Relaxed structures from a DFT study of Al on Zr's site next to N on O's site in ZrO2 (P21/c); on the O site with 3 Zr at 2.05 to 2.16 Å

They can include metastable forms, forms that only their symmetry keeps from distorting, and reference structures, such as a clean host or a free molecule. Many lattices were held, and may come from another functional. Learned potentials proposed many of the starting structures, and made any amorphous part.

A supercell with the defect (1 Al, 1 N, 95 O and 47 Zr atoms, charge +2), relaxed in r2SCAN:
144
Lattice="-4.2917 -10.4497 -5.2508 4.2917 -10.4497 5.2508 -11.1685 5.2249 5.2802" pbc="T T T"
Zr -3.389 -10.24 -3.708
O -4.955 -9.116 -2.709
O -4.49 -11.804 -2.49
O -4.48 -6.579 -2.475
O -2.579 -14.726 -1.857
O -7.773 -9.552 -1.809
O -2.615 -9.537 -1.809
O -2.619 -4.352 -1.804
Zr -6.066 -10.674 -1.517
Zr -6.07 -5.44 -1.51
Zr -3.803 -13.29 -1.086
Zr -3.823 -8.066 -1.064
Zr -8.966 -8.048 -1.09
O -2.077 -17.351 -0.766
O -7.266 -12.182 -0.803
O -12.432 -6.924 -0.755
O -7.247 -6.935 -0.757
O -2.111 -6.98 -0.746
O -2.162 -12.059 -0.644
O -0.244 -19.626 -0.104
O -5.378 -14.403 -0.116
O -0.236 -14.382 -0.117
O -10.522 -9.176 -0.114
O -5.401 -9.191 -0.067
O -0.233 -9.177 -0.1
O -10.577 -3.978 -0.105
O -0.237 -3.959 -0.108
O -5.404 -3.928 -0.131
O -4.941 -11.733 0.126
O -10.071 -6.497 0.13
O -4.914 -6.496 0.148
O -8.186 -3.459 0.725
O -3.008 -14 0.781
O -8.175 -8.727 0.828
O -13.357 -3.536 0.814
O -3.075 -3.48 0.816
O -3.037 -8.829 0.929
Zr -1.309 -18.065 1.135
Zr -6.529 -12.863 1.101
Zr -1.276 -12.89 1.111
Zr -11.642 -7.615 1.125
Zr -6.483 -7.603 1.127
Zr -1.337 -7.646 1.145
Zr -11.662 -2.403 1.14
Zr -6.474 -2.358 1.076
Zr -1.328 -2.4 1.114
Zr -4.241 -15.464 1.524
Zr 0.919 -15.477 1.533
Zr -4.299 -10.318 1.503
Zr -9.396 -10.224 1.526
Zr 0.937 -10.225 1.499
Zr -9.405 -4.98 1.516
Zr -4.252 -4.992 1.529
Zr 0.913 -5.005 1.52
Zr -4.222 0.234 1.539
O -7.679 -11.319 1.834
O -7.699 -6.095 1.824
O -2.531 -6.109 1.818
O -7.701 -0.924 1.834
O -2.524 -0.888 1.829
O -2.527 -16.573 1.857
O -12.872 -6.173 1.917
O -2.72 -11.568 2.053
O -5.852 -14.366 2.499
O -0.644 -14.337 2.514
O -10.955 -9.098 2.528
O -10.984 -3.879 2.533
O -0.671 -3.903 2.518
O -5.835 -3.83 2.492
O -5.814 1.341 2.489
O -0.658 -9.167 2.565
O -5.579 -9.11 2.644
O -5.35 -17.031 2.744
O -5.412 -11.824 2.743
O -0.196 -11.748 2.749
O -0.192 -6.579 2.747
O -5.34 -1.325 2.717
O -10.485 -11.78 2.761
O -10.492 -6.546 2.764
O -5.392 -6.52 2.763
O -10.502 -1.334 2.776
O -8.627 -14.779 3.417
O -3.492 -14.762 3.412
N -2.847 -10.956 3.374
O -8.604 -9.522 3.434
O -8.634 -4.276 3.396
O -8.598 0.95 3.368
O 1.655 -9.572 3.453
O -3.511 -4.365 3.453
Zr -6.933 -15.936 3.724
Zr -12.048 -10.653 3.749
Zr -6.965 -5.398 3.728
Zr -1.772 -5.442 3.719
Zr -6.919 -0.211 3.721
Zr -6.943 -10.68 3.769
Al -1.061 -10.513 3.832
Zr -12.073 -5.438 3.771
Zr -12.079 -0.238 3.787
Zr -4.787 -13.33 4.113
Zr 0.488 -13.29 4.144
Zr -4.698 -2.824 4.144
Zr -9.842 -13.29 4.175
Zr -9.818 -8.038 4.158
Zr 0.534 -7.998 4.168
Zr -9.841 -2.805 4.177
Zr -9.838 2.383 4.171
O -3.168 -11.984 4.306
Zr -4.786 -7.917 4.258
O -2.942 -7.06 4.363
O -8.136 -12.163 4.479
O 2.196 -12.177 4.456
O -8.111 -6.919 4.484
O -8.133 -1.675 4.486
O -1 -9.207 5.104
O -6.261 -3.962 5.147
O -6.291 -9.171 5.187
O -0.653 -11.674 5.287
O -10.909 -11.714 5.404
O -5.815 -11.732 5.388
O -10.919 -6.503 5.399
O -5.775 -6.51 5.39
O -0.652 -6.501 5.367
O -10.938 -1.28 5.412
O -5.771 -1.271 5.367
O -10.93 3.951 5.409
O -3.856 -8.858 5.897
O -9.037 1.675 6.035
O -9.081 -8.73 6.086
O 1.261 -8.693 6.087
O -9.047 -3.507 6.062
O -3.933 -3.513 6.055
Zr -2.187 -7.664 6.326
Zr -7.384 -7.636 6.413
Zr -7.343 -2.376 6.373
Zr -5.123 -10.249 6.781
Zr -5.12 -4.996 6.81
O -8.558 -11.369 7.137
O -3.422 -6.192 7.056
O -8.545 -6.114 7.115
O -8.556 -0.914 7.133
O -6.693 -9.122 7.801
O -6.69 -3.877 7.791
O -6.215 -6.57 8.02
Zr -7.777 -5.444 9.028
